Relaxed surfaces of Ca4CN4 (Pnma)

Miller indices refer to the conventional cell with roughly a = 11.4 Å, b = 3.6 Å, c = 13.9 Å. A slab's termination, or an adsorbate's site, needn't be the most stable one. Unless it was free, the lattice is the bulk crystal's, which may come from another functional.

A (111) slab (16 C, 64 Ca and 64 N atoms), relaxed in r2SCAN+rVV10:
144
Lattice="11.9377 0 0 1.0535 14.1323 0 0 0 27.577" pbc="T T F"
Ca 9.741 5.807 7.542
Ca 7.005 8.26 7.515
Ca 4.07 12.376 7.72
Ca 0.333 1.898 7.807
N 2.679 14.027 7.934
N 10.697 3.901 8.065
Ca 3.444 6.826 8.305
N 9.203 13.89 8.329
Ca 6.232 4.959 8.427
C 9.3 0.125 8.516
N 8.044 9.906 8.508
N 11.129 7.459 8.632
N 10.427 0.589 8.732
N 2.799 10.304 8.721
N 4.775 8.821 8.836
C 3.789 9.573 8.781
Ca 3.199 3.537 8.905
N 7.801 6.493 8.946
Ca 1.013 12.794 8.92
Ca 9.161 2.658 9.013
C 12.184 6.956 8.988
Ca 9.533 11.515 8.992
Ca 6.995 13.826 9.209
N 1.345 6.588 9.428
N 4.886 1.856 9.529
Ca 12.608 9.326 9.705
C 5.919 2.467 9.781
N 4.34 5.411 9.817
N 5.218 12.568 9.835
Ca 2.577 0.461 9.937
Ca 9.127 8.45 9.943
Ca 6.4 10.463 9.865
N 11.561 11.205 9.904
N 1.436 2.695 10.01
Ca 11.745 4.363 10.005
N 6.932 3.128 10.05
Ca 5.968 7.265 10.788
Ca 8.506 5.216 10.944
N 10.749 10.302 10.871
Ca 3.269 11.505 10.993
Ca 11.468 1.278 11.1
N 1.889 13.351 11.061
N 9.866 3.263 11.19
N 8.216 12.914 11.164
Ca 2.598 5.984 11.468
C 9.265 13.467 11.535
N 7.23 9.183 11.697
Ca 5.22 4.207 11.792
N 10.177 6.895 11.925
N 1.807 9.349 11.894
Ca 12 12.175 11.924
N 10.29 14.018 11.919
C 2.839 8.691 12.071
Ca 8.147 2.083 12.201
C 11.186 6.252 12.23
N 3.854 8.016 12.25
Ca 5.873 12.888 12.202
Ca 2.082 2.787 12.29
Ca 8.779 10.726 12.439
N 3.757 0.954 12.547
N 12.213 5.637 12.538
N 6.788 5.739 12.492
C 4.778 1.531 12.915
Ca 11.405 8.9 12.878
Ca 5.517 9.636 13.201
N 4.202 11.624 13.164
N 5.805 2.119 13.285
Ca 10.721 3.552 13.346
N 3.319 4.626 13.262
Ca 2.606 13.734 13.267
N 0.315 1.809 13.381
Ca 8.084 7.665 13.399
Ca 4.908 6.467 14.178
Ca 2.27 10.581 14.231
N 12.677 12.323 14.196
Ca 10.385 0.399 14.31
N 9.673 9.506 14.315
N 7.186 12.013 14.292
N 8.79 2.508 14.413
Ca 7.474 4.496 14.376
Ca 1.587 5.232 14.699
C 8.213 12.602 14.662
N 0.778 8.496 15.039
N 9.234 13.178 15.03
Ca 4.212 3.406 15.138
N 6.203 8.393 15.085
N 9.137 6.117 15.327
C 1.805 7.88 15.347
Ca 10.909 11.346 15.287
Ca 7.118 1.244 15.375
Ca 4.845 12.05 15.376
C 10.152 5.441 15.506
N 2.701 0.114 15.658
Ca 0.991 1.957 15.653
N 11.184 4.784 15.683
N 2.814 7.238 15.652
Ca 7.772 9.925 15.785
N 5.761 4.95 15.88
C 3.726 0.665 16.042
Ca 10.393 8.148 16.109
N 4.775 1.218 16.413
N 3.125 10.869 16.387
N 11.102 0.781 16.516
Ca 1.523 12.855 16.477
Ca 9.723 2.627 16.584
Ca 4.485 8.917 16.633
N 2.242 3.831 16.706
Ca 7.023 6.868 16.789
N 6.06 11.004 17.527
Ca 3.864 5.682 17.634
Ca 1.246 9.769 17.572
N 11.555 11.437 17.567
Ca 10.415 13.671 17.64
N 7.773 1.564 17.742
N 1.43 2.927 17.673
Ca 6.591 3.67 17.712
N 8.651 8.721 17.76
C 7.072 11.665 17.796
Ca 0.384 4.806 17.872
N 8.105 12.277 18.048
N 11.647 7.545 18.149
Ca 5.997 0.306 18.368
Ca 3.458 2.617 18.585
C 0.808 7.176 18.589
N 5.19 7.64 18.631
Ca 3.83 11.474 18.564
Ca 11.979 1.338 18.657
N 8.216 5.312 18.741
Ca 9.793 10.596 18.672
C 9.202 4.559 18.796
N 2.564 13.543 18.845
N 10.192 3.828 18.856
N 1.862 6.673 18.945
N 4.948 4.226 19.069
Ca 6.759 9.174 19.15
C 3.691 14.008 19.061
N 3.788 0.242 19.248
Ca 9.547 7.307 19.272
N 2.295 10.231 19.512
N 10.312 0.106 19.643
Ca 12.658 12.235 19.77
Ca 8.922 1.756 19.857
Ca 3.25 8.325 20.035
Ca 5.986 5.872 20.062

A (212) slab (16 C, 64 Ca and 64 N atoms), relaxed in r2SCAN+rVV10:
144
Lattice="13.4252 0 0 3.7471 14.984 0 0 0 26.1227" pbc="T T F"
N 13.4 13.326 8.208
Ca 11.343 12.729 8.274
Ca 6.315 5.054 8.352
N 15.49 8.504 8.371
Ca 8.746 0.601 8.502
Ca 6.843 8.539 8.501
N 11.067 1.618 8.633
C 3.255 8.528 8.637
Ca 2.811 5.903 8.738
Ca 14.112 11.242 8.698
Ca 5.38 1.805 8.833
N 7.801 3.118 8.823
C 12.264 1.54 8.875
Ca 9.45 6.331 8.909
N 4.47 8.49 8.949
Ca 10.613 9.454 8.882
N 4.367 4.212 8.976
N 10.39 14.739 8.961
N 3.352 0.69 9.25
N 13.454 1.523 9.219
Ca 2.231 2.743 9.189
N 14.129 5.21 9.242
Ca 13.315 7.294 9.176
Ca 8.282 13.767 9.198
Ca 15.061 14.198 9.291
C 8.705 3.636 9.468
Ca 12.207 3.931 9.511
N 6.485 11.65 9.467
Ca 5.059 14.39 9.516
C 7.469 10.934 9.641
N 7.282 6.751 9.789
N 8.435 10.167 9.769
Ca 4.192 10.829 9.763
N 3.227 12.751 9.825
N 11.882 10.985 10.022
N 9.592 4.211 10.131
N 11.004 7.543 10.093
N 15.531 11.927 10.534
N 9.252 0.009 11.059
Ca 5.327 7.208 11.145
Ca 10.556 14.783 11.238
Ca 4.365 4.033 11.279
C 1.993 7.42 11.335
N 14.422 8.131 11.305
N 2.975 6.664 11.385
Ca 9.926 11.53 11.42
C 10.367 0.167 11.549
Ca 14.426 4.87 11.531
Ca 13.193 12.35 11.489
Ca 3.489 0.751 11.583
N 5.886 2.066 11.566
Ca 8.802 8.275 11.566
N 8.635 13.468 11.602
N 2.358 3.024 11.675
Ca 7.656 5.149 11.688
N 12.256 3.903 11.829
Ca 12.187 9.196 11.796
N 5.256 14.477 11.82
Ca 13.725 1.657 11.877
Ca 11.059 5.93 11.881
Ca 6.522 12.542 11.946
N 11.506 0.39 11.957
N 4.607 10.406 12.12
Ca 16.692 13.361 12.103
C 6.816 2.5 12.24
Ca 10.289 2.682 12.158
C 5.611 9.712 12.316
Ca 15.475 10.147 12.279
N 6.599 9.001 12.486
N 5.573 5.512 12.836
N 7.745 2.95 12.928
N 10.004 9.804 13.038
N 9.042 6.39 13.085
N 11.301 13.245 13.195
N 13.473 10.682 13.287
N 12.447 7.193 13.637
Ca 3.571 6.047 13.844
C 13.435 6.482 13.807
C 12.23 13.694 13.882
Ca 2.353 2.834 14.02
N 14.439 5.788 14.003
Ca 8.757 13.512 13.965
N 3.793 0.82 14.165
Ca 12.524 3.652 14.176
Ca 7.987 10.265 14.242
Ca 5.321 14.537 14.246
N 13.79 1.717 14.303
Ca 6.859 6.998 14.326
N 6.79 12.291 14.294
Ca 11.39 11.045 14.435
N 16.688 13.17 14.448
Ca 11.81 0.459 14.54
N 10.411 2.726 14.521
C 4.932 1.043 14.574
Ca 5.853 3.844 14.634
Ca 10.244 7.919 14.557
Ca 4.62 11.324 14.592
N 13.16 14.128 14.557
Ca 9.12 4.664 14.702
N 2.646 9.53 14.738
N 4.624 8.063 14.817
C 3.628 8.774 14.788
Ca 14.681 12.161 14.844
Ca 8.49 1.412 14.884
Ca 13.719 8.986 14.978
N 6.047 1.202 15.064
N 3.515 4.267 15.589
N 8.041 8.651 16.029
N 9.454 11.983 15.991
N 7.164 5.21 16.101
N 2.394 3.443 16.298
N 11.764 9.443 16.334
Ca 1.428 5.366 16.36
N 10.611 6.027 16.354
C 11.577 5.26 16.482
Ca 0.561 1.804 16.607
Ca 6.839 12.263 16.611
N 12.561 4.544 16.655
C 10.341 12.558 16.655
Ca 3.985 1.996 16.832
N 11.947 0.52 16.873
Ca 10.764 2.427 16.925
Ca 5.731 8.9 16.947
N 4.917 10.984 16.881
Ca 3.39 13.452 16.934
N 5.592 14.672 16.904
N 14.679 11.982 17.146
N 8.656 1.455 17.162
Ca 8.433 6.74 17.24
N 14.576 7.704 17.174
Ca 9.596 9.863 17.214
C 6.782 14.654 17.248
N 11.245 13.076 17.299
Ca 13.666 14.389 17.29
Ca 4.934 4.952 17.425
Ca 2.81 10.291 17.385
C 2.366 7.666 17.486
N 7.979 14.576 17.489
Ca 6.553 0.609 17.621
Ca 12.203 7.655 17.622
Ca 7.703 3.465 17.848
N 3.556 7.69 17.752
Ca 12.731 11.14 17.77
N 5.646 2.868 17.914

A (112) slab (16 C, 64 Ca and 64 N atoms), relaxed in r2SCAN+rVV10 with the first 56 atoms held:
144
Lattice="11.9377 0 0 2.107 15.3011 0 0 0 27.777" pbc="T T F"
C 4.705 1.672 11.722
Ca 3.683 15.013 11.74
N 10.721 10.629 12.017
N 10.177 7.084 12.15
Ca 3.385 11.761 12.102
N 12.236 5.723 12.192
C 11.201 6.399 12.167
N 0.251 1.817 12.319
N 5.741 2.063 12.274
N 7.298 9.464 12.326
N 6.746 5.837 12.415
N 1.856 13.484 12.422
N 1.808 9.579 12.548
N 8.304 13.238 12.466
Ca 10.66 3.54 12.639
N 3.868 8.217 12.591
C 2.844 8.902 12.574
N 3.324 4.672 12.723
Ca 10.362 0.288 13.001
C 9.339 13.629 13.019
Ca 12.043 12.208 13.255
N 8.766 2.281 13.431
Ca 11.39 8.861 13.448
Ca 8.827 10.766 13.499
Ca 5.948 12.96 13.583
N 10.363 14.032 13.573
Ca 8.072 7.577 13.733
Ca 5.547 9.579 13.846
Ca 7.444 4.224 13.931
Ca 4.919 6.226 14.044
Ca 7.043 0.842 14.194
N 4.735 15.071 14.204
Ca 4.164 3.037 14.278
Ca 1.601 4.941 14.329
N 4.226 11.522 14.346
Ca 0.948 1.594 14.522
C 3.652 0.173 14.758
Ca 2.63 13.515 14.776
N 9.668 9.13 15.054
Ca 2.332 10.263 15.138
N 11.183 4.224 15.229
C 10.147 4.9 15.203
N 9.124 5.586 15.186
N 4.687 0.564 15.311
N 11.135 0.318 15.355
N 6.245 7.966 15.362
N 5.693 4.338 15.451
N 7.25 11.739 15.503
N 12.741 11.985 15.458
N 2.814 6.718 15.627
C 1.79 7.403 15.61
N 12.692 8.08 15.585
Ca 9.606 2.041 15.675
N 2.27 3.173 15.76
Ca 11.415 14.09 16.037
C 8.286 12.13 16.055
Ca 5.829 0.808 8.012
N 4.499 2.9 8.009
Ca 8.227 12.925 7.992
Ca 7.31 9.298 8.165
Ca 2.844 4.753 8.38
Ca 6.38 5.854 8.42
N 6.523 14.526 8.376
Ca 3.54 7.961 8.596
Ca 2.551 1.302 8.744
C 5.47 3.225 8.701
N 1.478 6.837 8.982
Ca 4.513 13.371 9.019
C 12.436 7.59 9.227
N 8.237 11.092 9.216
N 1.357 3.403 9.346
N 5.187 9.684 9.268
N 6.487 3.467 9.357
N 7.672 7.418 9.364
N 11.8 12.209 9.389
N 11.476 8.266 9.518
C 4.113 10.255 9.543
N 9.317 14.765 9.462
N 3.106 15.137 9.473
Ca 11.636 4.977 9.602
N 4.391 6.172 9.609
N 3.002 10.704 9.77
C 10.413 15.165 9.894
Ca 11.472 1.802 9.953
Ca 13.158 13.804 10.042
N 9.338 0.328 10.362
Ca 12.514 10.356 10.354
N 9.883 3.837 10.499
Ca 9.923 12.254 10.508
Ca 9.321 9.068 10.61
Ca 6.992 14.439 10.699
Ca 8.569 5.763 10.821
Ca 6.608 11.105 10.807
N 3.694 1.285 11.13
Ca 8.145 2.407 11.083
Ca 6.035 7.769 11.05
Ca 5.204 4.516 11.292
N 5.281 13.021 11.301
Ca 2.603 6.379 11.36
Ca 2.006 3.077 11.514
Ca 10.986 10.725 16.263
Ca 10.388 7.423 16.417
N 7.71 0.782 16.476
Ca 7.787 9.287 16.485
N 9.297 12.517 16.647
Ca 6.956 6.033 16.727
Ca 4.846 11.395 16.694
Ca 6.383 2.697 16.97
Ca 4.423 8.039 16.956
Ca 8.106 14.664 17.078
Ca 3.67 4.735 17.167
Ca 3.068 1.548 17.27
N 3.109 9.966 17.278
Ca 0.477 3.447 17.423
N 3.653 13.474 17.415
Ca 13.878 15.299 17.735
Ca 13.457 12 17.824
C 4.685 13.938 17.883
N 9.989 3.099 18.007
C 8.878 3.548 18.234
N 8.6 7.63 18.168
Ca 1.355 8.825 18.175
N 1.515 5.536 18.259
N 11.992 13.967 18.304
N 5.781 14.338 18.315
N 1.191 1.593 18.388
N 5.319 6.384 18.413
N 6.505 10.335 18.42
N 11.634 10.399 18.431
N 7.805 4.118 18.509
C 12.492 6.212 18.55
N 4.754 2.71 18.562
Ca 8.478 0.431 18.758
N 11.513 6.965 18.795
Ca 10.44 12.5 19.033
C 7.521 10.577 19.076
Ca 9.451 5.842 19.181
Ca 6.611 7.948 19.357
Ca 10.148 9.049 19.397
N 8.576 14.578 19.401
Ca 5.681 4.504 19.612
Ca 4.765 0.877 19.785
N 8.493 10.902 19.768
Ca 7.163 12.994 19.765

A (113) slab (16 C, 64 Ca and 64 N atoms), relaxed in r2SCAN+rVV10 with the first 64 atoms held:
144
Lattice="11.9377 0 0 3.1605 17.0721 0 0 0 27.7593" pbc="T T F"
N 3.681 1.462 11.561
C 3.897 10.739 11.581
Ca 4.439 13.637 11.625
Ca 8.097 2.519 11.742
N 2.862 11.409 11.676
Ca 4.737 16.901 11.847
Ca 8.497 5.894 12.085
C 4.705 1.761 12.178
Ca 2.002 3.201 12.198
Ca 5.218 4.664 12.215
N 9.357 15.025 12.246
N 2.91 15.275 12.246
Ca 12.444 10.543 12.434
Ca 9.125 9.228 12.486
Ca 2.655 6.529 12.604
Ca 5.973 7.844 12.551
N 12.188 1.797 12.791
N 5.741 2.047 12.791
Ca 9.881 12.408 12.823
Ca 13.097 13.871 12.84
C 10.393 15.311 12.86
Ca 6.601 11.178 12.953
Ca 10.362 0.171 13.191
Ca 7.001 14.553 13.296
Ca 10.66 3.435 13.412
N 12.236 5.663 13.362
C 11.201 6.333 13.457
N 11.417 15.61 13.477
N 6.746 5.736 13.601
N 10.177 7.011 13.562
N 3.324 4.535 13.697
N 5.279 13.001 13.791
N 8.766 2.056 13.968
N 10.721 10.522 14.062
N 3.868 8.046 14.197
N 7.298 9.321 14.159
C 2.844 8.724 14.302
Ca 3.385 11.622 14.347
N 5.789 16.519 14.282
N 1.808 9.394 14.398
Ca 7.043 0.504 14.463
Ca 3.683 14.886 14.569
Ca 7.444 3.879 14.806
Ca 0.948 1.186 14.92
Ca 4.164 2.649 14.937
C 6.812 16.818 14.9
N 8.304 13.01 14.968
N 13.794 13.26 14.968
Ca 8.072 7.213 15.208
Ca 11.39 8.528 15.155
Ca 1.601 4.514 15.326
Ca 4.919 5.829 15.273
N 4.687 0.033 15.513
Ca 8.827 10.393 15.544
N 14.295 16.855 15.513
Ca 12.043 11.856 15.561
C 9.339 13.296 15.581
Ca 5.547 9.163 15.674
Ca 12.469 15.228 15.912
Ca 5.948 12.538 16.017
Ca 9.606 1.42 16.134
N 11.183 3.648 16.083
C 10.147 4.318 16.178
N 10.363 13.595 16.198
Ca 8.825 14.987 7.497
Ca 5.861 1.289 8.25
N 7.569 16.766 8.35
N 4.653 3.376 8.765
Ca 5.439 15.662 8.914
N 5.755 11.697 9.023
C 4.879 12.559 9.036
N 9.285 13.532 8.986
N 12.803 14.585 9.027
N 4.031 13.46 9.116
Ca 2.58 1.842 9.194
Ca 3.01 5.195 9.312
C 5.597 3.699 9.502
N 0.991 0.361 9.65
Ca 6.368 6.432 9.602
Ca 13.636 12.72 9.672
Ca 10.223 11.504 9.848
N 7.186 0.221 9.882
Ca 14.231 15.993 9.943
Ca 7 9.9 10.013
N 1.396 3.924 10.108
Ca 7.447 13.121 10.144
C 8.352 0.405 10.243
N 6.547 4.02 10.214
Ca 3.448 8.493 10.168
Ca 10.926 14.576 10.159
Ca 11.462 2.203 10.463
N 9.463 0.674 10.693
Ca 11.658 5.408 10.705
C 12.209 8.445 10.704
N 11.254 9.205 10.698
Ca 8.056 16.395 10.653
N 4.303 6.544 10.808
N 13.209 7.693 10.762
N 7.542 7.792 10.869
N 6.307 14.998 11.104
N 9.892 4.122 11.381
N 8.339 11.258 11.371
N 11.734 12.481 11.351
N 4.881 9.989 11.502
N 9.163 5.068 16.257
N 2.31 2.576 16.408
N 5.706 3.799 16.388
N 4.153 10.935 16.378
N 7.738 0.059 16.655
N 6.503 7.265 16.89
N 12.773 7.364 16.997
N 9.741 8.513 16.952
N 2.791 5.853 17.061
C 1.836 6.612 17.055
Ca 2.386 9.649 17.054
N 4.582 14.383 17.066
Ca 9.149 15.734 17.107
Ca 2.583 12.854 17.296
N 7.498 11.037 17.546
C 5.693 14.652 17.516
Ca 3.119 0.481 17.6
Ca 6.597 1.936 17.615
Ca 10.597 6.564 17.592
Ca 7.044 5.157 17.746
N 12.649 11.133 17.651
Ca 14.912 16.136 17.816
Ca 3.821 3.553 17.911
N 6.858 14.836 17.878
Ca 12.346 2.337 18.087
N 13.054 14.696 18.11
Ca 7.677 8.625 18.157
C 8.447 11.358 18.258
Ca 11.035 9.862 18.447
N 10.014 1.597 18.644
Ca 11.465 13.215 18.565
N 1.241 0.473 18.732
C 9.166 2.498 18.724
N 8.29 3.36 18.736
N 4.76 1.525 18.773
Ca 11.766 16.468 18.845
N 9.392 11.681 18.994
N 9.636 15.363 19.409
Ca 8.184 13.768 19.509
Ca 5.22 0.07 20.263
